Relaxed point defects in Y6Ba6Pd24Zn8Rh (Pm-3m)

Each is one defect in a periodic cell, named by the atoms that it adds and removes. Nearby atoms may have rearranged, and its site needn't be the most stable one. Unless it was free, the lattice is the bulk crystal's, which may come from another functional.

One interstitial H atom (Ba6HPd24RhY6Zn8), relaxed in r2SCAN with the lattice free:
46
Lattice="9.6594 0 0 0 9.6594 0 0 0 9.6594" pbc="T T T"
Pd 4.823 1.516 1.513
Pd 1.513 4.826 1.513
Pd 8.133 4.826 1.513
Pd 4.823 8.136 1.513
Ba 4.823 4.826 1.96
Zn 2.287 2.29 2.286
Zn 7.36 2.29 2.286
Zn 2.287 7.363 2.286
Zn 7.36 7.363 2.286
Y 9.653 9.656 2.826
Pd 9.653 3.046 3.042
Pd 9.653 6.607 3.042
Pd 3.043 9.656 3.042
Pd 6.604 9.656 3.042
Pd 1.513 1.516 4.823
Pd 8.133 1.516 4.823
Ba 4.823 1.963 4.823
Ba 1.96 4.826 4.823
H 4.823 4.826 4.823
Ba 7.687 4.826 4.823
Ba 4.823 7.69 4.823
Pd 1.513 8.136 4.823
Pd 8.133 8.136 4.823
Pd 9.653 3.046 6.604
Pd 9.653 6.607 6.604
Pd 3.043 9.656 6.604
Pd 6.604 9.656 6.604
Y 9.653 9.656 6.82
Zn 2.287 2.29 7.36
Zn 7.36 2.29 7.36
Zn 2.287 7.363 7.36
Zn 7.36 7.363 7.36
Ba 4.823 4.826 7.686
Pd 4.823 1.516 8.133
Pd 1.513 4.826 8.133
Pd 8.133 4.826 8.133
Pd 4.823 8.136 8.133
Y 9.653 2.829 9.653
Pd 3.043 3.046 9.653
Pd 6.604 3.046 9.653
Pd 3.043 6.607 9.653
Pd 6.604 6.607 9.653
Y 9.653 6.824 9.653
Y 2.826 9.656 9.653
Y 6.821 9.656 9.653
Rh 9.653 9.656 9.653
